Relaxed surfaces of Ti2TcCo (Fm-3m)

Miller indices refer to the conventional cell with roughly a = 6.1 Å. A slab's termination, or an adsorbate's site, needn't be the most stable one. Unless it was free, the lattice is the bulk crystal's, which may come from another functional.

A (110) slab (6 Co, 6 Tc and 12 Ti atoms), relaxed in r2SCAN:
24
Lattice="4.2854 0 0 0 6.0604 0 0 0 25.4134" pbc="T T F"
Ti 0 1.501 7.376
Tc 2.143 3.03 7.408
Ti 0 4.56 7.376
Co 2.143 0 7.492
Tc 0 0 9.489
Ti 2.143 1.53 9.471
Co 0 3.03 9.484
Ti 2.143 4.531 9.471
Co 2.143 0 11.64
Ti 0 1.512 11.639
Tc 2.143 3.03 11.641
Ti 0 4.548 11.639
Tc 0 0 13.772
Ti 2.143 1.518 13.774
Co 0 3.03 13.773
Ti 2.143 4.542 13.774
Co 2.143 0 15.929
Ti 0 1.501 15.942
Tc 2.143 3.03 15.925
Ti 0 4.56 15.942
Co 0 3.03 17.921
Tc 0 0 18.005
Ti 2.143 1.529 18.037
Ti 2.143 4.531 18.037

A (211) slab (10 Co, 10 Tc and 20 Ti atoms), relaxed in r2SCAN:
40
Lattice="4.2854 0 0 0 10.497 0 0 0 25.8337" pbc="T T F"
Ti 0 2.536 7.44
Ti 0 7.83 7.473
Tc 0 10.478 7.499
Co 0 5.26 7.594
Ti 2.143 6.082 8.529
Ti 2.143 0.825 8.595
Tc 2.143 3.429 8.556
Co 2.143 8.708 8.599
Co 0 1.77 9.826
Ti 0 4.359 9.805
Tc 0 7.022 9.803
Ti 0 9.663 9.805
Co 2.143 5.258 11.036
Ti 2.143 7.877 11.035
Tc 2.143 0.01 11.082
Ti 2.143 2.621 11.06
Ti 0 0.885 12.318
Tc 0 3.508 12.311
Ti 0 6.13 12.3
Co 0 8.742 12.298
Co 2.143 1.755 13.536
Ti 2.143 4.367 13.534
Tc 2.143 6.989 13.523
Ti 2.143 9.611 13.516
Ti 0 2.62 14.799
Co 0 5.239 14.798
Ti 0 7.876 14.773
Tc 0 10.487 14.752
Ti 2.143 0.834 16.028
Tc 2.143 3.475 16.031
Ti 2.143 6.138 16.029
Co 2.143 8.727 16.007
Co 0 1.789 17.235
Ti 0 9.671 17.239
Ti 0 4.415 17.305
Tc 0 7.068 17.277
Co 2.143 5.237 18.24
Tc 2.143 0.018 18.335
Ti 2.143 2.668 18.361
Ti 2.143 7.961 18.393

A (310) slab (12 Co, 12 Tc and 24 Ti atoms), relaxed in r2SCAN:
48
Lattice="6.0604 0 0 0 9.5824 0 0 0 25.2406" pbc="T T F"
Ti 1.52 0.811 7.462
Ti 4.54 0.811 7.462
Tc 0 5.783 7.524
Co 3.03 5.875 7.531
Ti 1.491 3.925 8.281
Ti 4.57 3.925 8.281
Tc 3.03 8.71 8.283
Co 0 8.725 8.374
Tc 0 1.929 9.192
Co 3.03 1.928 9.223
Ti 1.491 6.721 9.239
Ti 4.569 6.721 9.239
Co 0 4.78 10.199
Tc 3.03 4.776 10.214
Ti 1.522 9.579 10.242
Ti 4.538 9.579 10.242
Ti 1.519 2.875 11.167
Ti 4.541 2.875 11.167
Tc 0 7.667 11.207
Co 3.03 7.664 11.197
Co 0 0.967 12.147
Ti 1.519 5.752 12.136
Ti 4.541 5.752 12.136
Tc 3.03 0.966 12.153
Tc 0 3.825 13.088
Co 3.03 3.824 13.094
Ti 1.511 8.622 13.105
Ti 4.549 8.622 13.105
Co 0 6.709 14.043
Tc 3.03 6.706 14.034
Ti 1.511 1.916 14.074
Ti 4.549 1.916 14.074
Tc 0 0.016 15.026
Co 3.03 0.011 15.041
Ti 1.508 4.794 14.999
Ti 4.552 4.794 14.999
Co 0 2.864 16.018
Tc 3.03 2.862 16.048
Ti 1.539 7.652 16.001
Ti 4.521 7.652 16.001
Co 3.03 5.648 16.867
Ti 1.539 0.866 16.96
Ti 4.521 0.866 16.96
Tc 0 5.663 16.958
Co 0 8.499 17.71
Tc 3.03 8.59 17.717
Ti 1.51 3.981 17.779
Ti 4.55 3.981 17.779

A (311) slab (12 Co, 12 Tc and 24 Ti atoms), relaxed in r2SCAN:
48
Lattice="7.4225 0 0 -2.4742 8.2059 0 0 0 25.6637" pbc="T T F"
Tc -1.271 6.335 7.577
Ti 3.833 5.623 7.821
Ti 4.91 1.481 7.933
Co 2.565 0.69 8.42
Co 1.285 4.925 8.423
Ti -1.227 4.148 8.755
Ti -2.448 8.156 8.758
Tc 3.763 3.354 9.13
Tc 2.54 7.497 9.139
Ti 1.255 2.615 9.573
Ti 0.013 6.711 9.623
Co 6.172 1.865 10.043
Co 4.947 5.957 10.088
Ti 2.48 5.22 10.51
Ti 3.71 1.123 10.551
Tc 1.217 0.381 11.002
Tc -0.008 4.453 11.008
Ti 4.952 3.723 11.467
Ti 3.705 7.841 11.467
Co 2.462 2.981 11.887
Co 1.237 7.083 11.922
Ti 0 2.237 12.375
Ti -1.232 6.34 12.381
Tc 4.947 1.497 12.838
Tc 3.713 5.59 12.825
Ti 2.469 0.746 13.282
Ti 1.237 4.85 13.288
Co 0 0.004 13.741
Co -1.225 4.106 13.776
Ti 3.708 3.364 14.197
Ti 2.48 7.452 14.197
Tc 1.245 2.634 14.656
Tc 0.02 6.706 14.662
Ti 4.949 5.964 15.112
Ti 6.18 1.867 15.153
Co 3.712 1.13 15.575
Co 2.487 5.222 15.62
Ti 1.224 0.376 16.04
Ti -0.018 4.472 16.091
Tc 4.896 3.733 16.533
Tc 3.646 7.796 16.525
Ti 2.464 2.938 16.909
Ti 1.211 7.137 16.905
Co -0.048 2.162 17.241
Co -1.329 6.398 17.244
Ti 3.75 5.606 17.73
Ti 4.827 1.464 17.842
Tc 2.507 0.751 18.086

A (210) slab (16 Co, 16 Tc and 32 Ti atoms), relaxed in r2SCAN:
64
Lattice="6.0604 0 0 0 13.5516 0 0 0 25.5412" pbc="T T F"
Ti 1.516 12.692 7.469
Ti 4.544 12.692 7.469
Tc 0 10.909 8.113
Tc 3.03 4.048 8.196
Co 0 4.15 8.214
Co 3.03 10.917 8.196
Ti 1.539 2.132 8.689
Ti 4.522 2.132 8.689
Ti 1.516 8.822 8.722
Ti 4.545 8.822 8.722
Tc 3.03 0.025 9.33
Co 0 0.012 9.352
Tc 0 6.879 9.357
Co 3.03 6.815 9.452
Ti 1.526 4.777 10.023
Ti 4.534 4.777 10.023
Ti 1.51 11.513 10.11
Ti 4.551 11.513 10.11
Tc 0 2.705 10.717
Co 3.03 2.712 10.709
Co 0 9.484 10.741
Tc 3.03 9.477 10.746
Ti 1.51 0.687 11.401
Ti 4.551 0.687 11.401
Ti 1.497 7.438 11.39
Ti 4.564 7.438 11.39
Co 0 5.413 12.103
Tc 3.03 5.419 12.106
Tc 0 12.202 12.122
Co 3.03 12.198 12.113
Ti 1.511 3.407 12.747
Ti 4.549 3.407 12.747
Ti 1.519 10.144 12.794
Ti 4.542 10.144 12.794
Tc 3.03 1.349 13.419
Co 0 1.353 13.429
Tc 0 8.133 13.435
Co 3.03 8.139 13.438
Ti 1.521 12.865 14.141
Ti 4.54 12.865 14.141
Ti 1.533 6.113 14.151
Ti 4.527 6.113 14.151
Tc 0 4.074 14.795
Co 3.03 4.067 14.8
Co 0 10.84 14.832
Tc 3.03 10.846 14.824
Ti 1.521 2.039 15.431
Ti 4.54 2.039 15.431
Ti 1.504 8.774 15.518
Ti 4.556 8.774 15.518
Co 0 6.736 16.089
Tc 3.03 6.672 16.185
Tc 0 13.526 16.212
Co 3.03 13.54 16.189
Ti 1.514 4.73 16.819
Ti 4.546 4.73 16.819
Ti 1.491 11.42 16.852
Ti 4.569 11.42 16.852
Co 0 2.635 17.345
Co 3.03 9.4 17.327
Tc 0 9.502 17.346
Tc 3.03 2.642 17.428
Ti 1.514 0.859 18.073
Ti 4.546 0.859 18.073

A (331) slab (16 Co, 16 Tc and 32 Ti atoms), relaxed in r2SCAN:
64
Lattice="4.2854 0 0 0 18.6795 0 0 0 25.8229" pbc="T T F"
Co 0 14.89 7.571
Ti 2.143 16.271 7.8
Ti 0 6.857 7.853
Tc 0 17.725 8.122
Tc 2.143 8.316 8.151
Ti 2.143 0.542 8.422
Ti 0 9.833 8.422
Co 0 1.976 8.883
Co 2.143 11.263 8.887
Ti 2.143 3.444 9.03
Ti 0 12.766 9.055
Tc 2.143 14.245 9.384
Tc 0 4.953 9.459
Ti 2.143 6.387 9.789
Ti 0 15.726 9.788
Co 0 7.862 10.13
Co 2.143 17.217 10.123
Ti 0 0.004 10.461
Ti 2.143 9.314 10.468
Tc 2.143 1.491 10.813
Tc 0 10.797 10.822
Ti 0 2.972 11.147
Ti 2.143 12.294 11.142
Co 2.143 4.4 11.5
Co 0 13.739 11.488
Ti 0 5.898 11.875
Ti 2.143 15.229 11.867
Tc 2.143 7.366 12.229
Tc 0 16.71 12.233
Ti 0 8.85 12.582
Ti 2.143 18.194 12.573
Co 0 0.988 12.905
Co 2.143 10.318 12.918
Ti 2.143 2.455 13.241
Ti 0 11.792 13.25
Tc 0 3.94 13.594
Tc 2.143 13.276 13.59
Ti 2.143 5.407 13.949
Ti 0 14.756 13.955
Co 0 6.906 14.323
Co 2.143 16.246 14.335
Ti 2.143 8.334 14.676
Ti 0 17.691 14.681
Tc 2.143 0.509 15.001
Tc 0 9.815 15.01
Ti 0 1.991 15.355
Ti 2.143 11.302 15.362
Co 2.143 3.444 15.693
Co 0 12.769 15.7
Ti 0 4.919 16.034
Ti 2.143 14.259 16.035
Tc 2.143 6.353 16.364
Tc 0 15.74 16.439
Ti 0 7.861 16.793
Ti 2.143 17.219 16.768
Co 0 0.043 16.936
Co 2.143 9.33 16.94
Ti 2.143 1.473 17.401
Ti 0 10.764 17.401
Tc 0 2.989 17.672
Tc 2.143 12.261 17.701
Ti 2.143 4.449 17.97
Ti 0 13.715 18.023
Co 2.143 15.096 18.252

A (311) slab (12 Co, 12 Tc and 24 Ti atoms), relaxed in r2SCAN with the first 20 atoms held:
48
Lattice="7.4225 0 0 -2.4742 8.2059 0 0 0 25.2069" pbc="T T F"
Ti 2.474 2.984 10.548
Ti 1.237 7.087 10.548
Tc 0 2.238 11.005
Tc -1.237 6.341 11.005
Ti 4.948 1.492 11.461
Ti 3.711 5.595 11.461
Co 2.474 0.746 11.918
Co 1.237 4.849 11.918
Ti 0 0 12.375
Ti -1.237 4.103 12.375
Tc 3.711 3.357 12.832
Tc 2.474 7.46 12.832
Ti 1.237 2.611 13.289
Ti 0 6.714 13.289
Co 6.185 1.865 13.746
Co 4.948 5.968 13.746
Ti 3.711 1.119 14.202
Ti 2.474 5.222 14.202
Tc 1.237 0.373 14.659
Tc 0 4.476 14.659
Tc 6.152 4.086 7.549
Tc 4.914 8.189 7.549
Ti 3.822 3.384 7.874
Ti 2.585 7.487 7.874
Co 1.258 2.613 8.404
Co 0.021 6.716 8.404
Ti 6.198 1.864 8.732
Ti 4.961 5.967 8.732
Tc 3.76 1.13 9.154
Tc 2.523 5.233 9.154
Ti 1.235 0.369 9.571
Ti -0.002 4.472 9.571
Co 4.938 3.722 10.102
Co 3.701 7.825 10.102
Ti 4.935 3.725 15.107
Ti 3.698 7.828 15.107
Co 2.459 2.979 15.629
Co 1.222 7.081 15.629
Ti -0.041 2.231 16.107
Ti -1.278 6.334 16.107
Tc 4.843 1.462 16.543
Tc 3.606 5.565 16.543
Ti 2.389 0.736 16.868
Ti 1.152 4.839 16.868
Co 6.094 4.077 17.124
Co 4.857 8.18 17.124
Ti 3.717 3.362 17.745
Ti 2.48 7.465 17.745

A (331) slab (16 Co, 16 Tc and 32 Ti atoms), relaxed in r2SCAN with the first 24 atoms held:
64
Lattice="4.2854 0 0 0 18.6795 0 0 0 25.4753" pbc="T T F"
Tc 0 3.933 10.826
Tc 2.143 13.272 10.826
Ti 2.143 5.407 11.173
Ti 0 14.747 11.173
Co 0 6.882 11.521
Co 2.143 16.222 11.521
Ti 2.143 8.357 11.869
Ti 0 17.696 11.869
Tc 2.143 0.492 12.216
Tc 0 9.831 12.216
Ti 0 1.966 12.564
Ti 2.143 11.306 12.564
Co 2.143 3.441 12.911
Co 0 12.781 12.911
Ti 0 4.916 13.259
Ti 2.143 14.255 13.259
Tc 2.143 6.39 13.607
Tc 0 15.73 13.607
Ti 0 7.865 13.954
Ti 2.143 17.205 13.954
Co 0 0 14.302
Co 2.143 9.34 14.302
Ti 2.143 1.475 14.649
Ti 0 10.814 14.649
Co 0 7.993 7.568
Co 2.143 17.333 7.568
Ti 0 0.037 7.795
Ti 2.143 9.377 7.795
Tc 2.143 1.493 8.114
Tc 0 10.832 8.114
Ti 0 2.984 8.417
Ti 2.143 12.324 8.417
Co 2.143 4.413 8.893
Co 0 13.753 8.893
Ti 0 5.896 9.08
Ti 2.143 15.236 9.08
Tc 2.143 7.369 9.399
Tc 0 16.709 9.399
Ti 0 8.847 9.785
Ti 2.143 18.187 9.785
Co 0 0.993 10.114
Co 2.143 10.332 10.114
Ti 2.143 2.459 10.455
Ti 0 11.799 10.455
Tc 0 2.942 15.009
Tc 2.143 12.282 15.009
Ti 2.143 4.439 15.366
Ti 0 13.779 15.366
Co 0 5.891 15.7
Co 2.143 15.231 15.7
Ti 2.143 7.376 16.041
Ti 0 16.716 16.041
Tc 0 8.82 16.36
Tc 2.143 18.16 16.36
Ti 0 0.988 16.772
Ti 2.143 10.327 16.772
Co 2.143 2.46 16.933
Co 0 11.8 16.933
Ti 0 3.902 17.406
Ti 2.143 13.242 17.406
Tc 2.143 5.429 17.674
Tc 0 14.768 17.674
Ti 0 6.89 17.97
Ti 2.143 16.229 17.97

A (111) slab (6 Co, 6 Tc and 12 Ti atoms), relaxed in r2SCAN:
24
Lattice="4.2854 0 0 0 7.4225 0 0 0 25.197" pbc="T T F"
Co 0 2.48 7.648
Ti 2.143 3.758 8.261
Ti 0 7.396 8.268
Tc 2.143 1.237 9.069
Tc 0 4.959 9.129
Ti 2.143 6.201 9.943
Ti 0 2.469 9.98
Co 0 0.012 10.805
Co 2.143 3.699 10.822
Ti 2.143 1.231 11.717
Ti 0 4.954 11.718
Tc 0 2.468 12.619
Tc 2.143 6.191 12.579
Ti 0 0.006 13.48
Ti 2.143 3.705 13.479
Co 2.143 1.225 14.392
Co 0 4.961 14.375
Ti 2.143 6.19 15.217
Ti 0 2.458 15.254
Tc 0 0 16.129
Tc 2.143 3.701 16.068
Ti 2.143 1.264 16.929
Ti 0 4.901 16.936
Co 2.143 6.179 17.549

A (210) slab (8 Co, 8 Tc and 16 Ti atoms, net moment 1.8 μB), relaxed in r2SCAN with the first 12 atoms held:
32
Lattice="6.0604 0 0 3.0302 6.7758 0 0 0 24.8637" pbc="T T F"
Ti 4.545 6.098 10.738
Ti 7.576 6.098 10.738
Tc 3.03 4.065 11.415
Co 6.06 4.065 11.415
Ti 1.515 2.033 12.093
Ti 4.545 2.033 12.093
Co 0 0 12.771
Tc 3.03 0 12.771
Ti 4.545 4.743 13.448
Ti 7.576 4.743 13.448
Co 3.03 2.71 14.126
Tc 6.06 2.71 14.126
Tc 3.03 2.603 7.544
Co 6.06 2.777 7.562
Ti 1.548 0.707 8.08
Ti 4.513 0.707 8.08
Tc 6.06 5.471 8.716
Co 3.03 5.487 8.808
Ti 1.532 3.416 9.342
Ti 4.529 3.416 9.342
Co 3.03 1.361 10.081
Tc 6.06 1.361 10.082
Ti 1.521 0.665 14.767
Ti 4.54 0.665 14.767
Tc 3.03 5.371 15.533
Co 6.06 5.39 15.511
Ti 4.579 3.315 16.176
Ti 7.542 3.315 16.176
Co 6.06 1.259 16.673
Tc 3.03 1.244 16.789
Ti 4.541 6.238 17.404
Ti 7.58 6.238 17.404

A (221) slab (12 Co, 12 Tc and 24 Ti atoms), relaxed in r2SCAN:
48
Lattice="4.2854 0 0 0 12.8561 0 0 0 26.8209" pbc="T T F"
Ti 2.143 8.532 7.518
Tc 0 9.947 7.96
Co 2.143 3.733 8.092
Ti 0 5.053 8.398
Ti 2.143 11.43 8.381
Tc 2.143 6.477 8.926
Co 0 12.807 8.98
Ti 2.143 1.435 9.306
Ti 0 7.867 9.402
Tc 0 2.866 9.797
Co 2.143 9.288 9.885
Ti 2.143 4.272 10.375
Ti 0 10.705 10.359
Co 0 5.689 10.877
Tc 2.143 12.138 10.862
Ti 0 0.74 11.326
Ti 2.143 7.131 11.43
Co 2.143 2.135 11.844
Tc 0 8.56 11.923
Ti 0 3.566 12.395
Ti 2.143 10.007 12.412
Tc 2.143 4.989 12.937
Co 0 11.435 12.895
Ti 2.143 0.011 13.377
Ti 0 6.417 13.444
Tc 0 1.439 13.884
Co 2.143 7.849 13.926
Ti 2.143 2.862 14.426
Ti 0 9.277 14.409
Tc 2.143 10.724 14.898
Co 0 4.293 14.977
Ti 0 12.153 15.391
Ti 2.143 5.688 15.495
Co 2.143 0.739 15.944
Tc 0 7.146 15.959
Ti 0 2.156 16.446
Ti 2.143 8.579 16.462
Co 0 9.995 16.936
Tc 2.143 3.562 17.024
Ti 2.143 11.417 17.419
Ti 0 4.993 17.515
Co 2.143 6.477 17.841
Tc 0 12.807 17.895
Ti 2.143 1.374 18.423
Ti 0 7.854 18.44
Co 0 2.695 18.729
Tc 2.143 9.338 18.861
Ti 0 10.752 19.303

A (511) slab (18 Co, 18 Tc and 36 Ti atoms), relaxed in r2SCAN:
72
Lattice="8.5708 0 0 -2.1427 11.1337 0 0 0 25.197" pbc="T T F"
Co 4.281 0.809 7.568
Ti 6.387 5.437 7.743
Ti 2.173 5.45 7.737
Tc 0.029 9.824 8.095
Tc 4.252 9.841 8.103
Ti 4.275 3.209 8.272
Ti -0.006 3.375 8.343
Co 2.14 7.728 8.668
Co 6.429 7.745 8.66
Ti 2.175 1.122 8.774
Ti 6.385 1.121 8.767
Tc -0.002 5.709 9.03
Tc 4.285 5.697 9.036
Ti 6.428 10.271 9.345
Ti 2.141 10.268 9.402
Co 2.146 3.72 9.588
Co 6.42 3.724 9.59
Ti -0.007 8.268 9.936
Ti 4.293 8.264 9.926
Tc -0.001 1.672 10.19
Tc 4.283 1.661 10.258
Ti 2.152 6.195 10.572
Ti 6.423 6.195 10.573
Co -0.008 10.732 10.847
Co 4.293 10.733 10.844
Ti 4.287 4.125 11.141
Ti 0 4.127 11.151
Tc 2.139 8.651 11.477
Tc 6.429 8.66 11.461
Ti 2.136 2.057 11.705
Ti 6.433 2.058 11.703
Co -0.003 6.593 12.031
Co 4.287 6.592 12.036
Ti 0.001 0 12.294
Ti 4.284 0.004 12.321
Tc 2.145 4.537 12.598
Tc 6.426 4.536 12.599
Ti -0.001 9.073 12.904
Ti 4.288 9.068 12.876
Co 0.004 2.479 13.165
Co 4.284 2.48 13.161
Ti 2.138 7.014 13.493
Ti 6.435 7.015 13.492
Tc 2.142 0.412 13.736
Tc 6.432 0.421 13.72
Ti 0.001 4.945 14.046
Ti 4.285 4.947 14.056
Co 6.435 9.474 14.35
Co 2.135 9.473 14.354
Ti 2.149 2.877 14.623
Ti 6.419 2.877 14.624
Tc 4.288 7.411 14.939
Tc 0.002 7.401 15.007
Ti 0.007 0.804 15.262
Ti 4.279 0.808 15.271
Co 2.15 5.347 15.607
Co 6.425 5.352 15.609
Ti 4.286 9.938 15.795
Ti 0 9.935 15.852
Tc 0.002 3.363 16.167
Tc 4.286 3.375 16.161
Ti 6.395 7.949 16.424
Ti 2.185 7.951 16.429
Co 2.142 1.327 16.536
Co 6.431 1.344 16.529
Ti 0.006 5.697 16.854
Ti 4.293 5.862 16.925
Tc 2.176 10.367 17.094
Tc 6.399 10.376 17.101
Ti 2.182 3.633 17.454
Ti 6.397 3.623 17.46
Co 4.289 8.263 17.629
